Relaxed structures from a DFT study of these cases:
- the sublimation Nb2I10(s) → Nb2I10(g); molecular crystal, 1 formula unit per primitive cell
- the sublimation 1/2 Nb2I10(s) → NbI5(g); molecular crystal, 1 formula unit per primitive cell
- gaseous Nb2I10 in the saturated vapor over solid Nb2I10; molecular crystal, 1 formula unit per primitive cell
- gaseous NbI5 in the saturated vapor over solid Nb2I10; molecular crystal, 1 formula unit per primitive cell
- gaseous NbI5, the monomer of Nb2I10; 1 formula unit per primitive cell

They can include metastable forms, forms that only their symmetry keeps from distorting, and reference structures, such as a clean host or a free molecule. Many lattices were held, and may come from another functional.

The crystal (Nb2I10), relaxed in rev-vdW-DF2 with the lattice free:
{"group": "P-1", "cell": {"a": 7.008, "b": 7.522, "c": 10.329, "alpha": 108.86, "beta": 91.33, "gamma": 116.11}, "sites": [["I", "2i", 0.076, 0.8132, 0.556], ["I", "2i", 0.1261, 0.603, 0.8485], ["I", "2i", 0.2472, 0.1912, 0.9539], ["I", "2i", 0.3218, 0.0049, 0.2513], ["I", "2i", 0.4613, 0.5959, 0.3371], ["Nb", "2i", 0.1035, 0.2206, 0.2241]]}

A free molecule (10 I and 2 Nb atoms), relaxed in rev-vdW-DF2:
12
pbc="F F F"
I 0.229 0.398 3.346
I 1.107 -3.118 -0.676
I 3.259 -1.854 2.332
I -0.7 -3.357 2.782
I -1.107 3.118 0.676
I -3.259 1.854 -2.332
I -0.229 -0.398 -3.346
I 0.7 3.357 -2.782
I -1.73 -0.657 0.197
I 1.73 0.657 -0.197
Nb 0.752 -1.531 1.503
Nb -0.752 1.531 -1.503

A free molecule (5 I and 1 Nb atoms), relaxed in rev-vdW-DF2:
6
pbc="F F F"
I 1.683 -0.86 -1.951
I -1.683 0.86 1.951
I 0.958 -1.858 1.645
I 1.128 2.408 -0.088
I -2.086 -0.55 -1.557
Nb 0 0 0
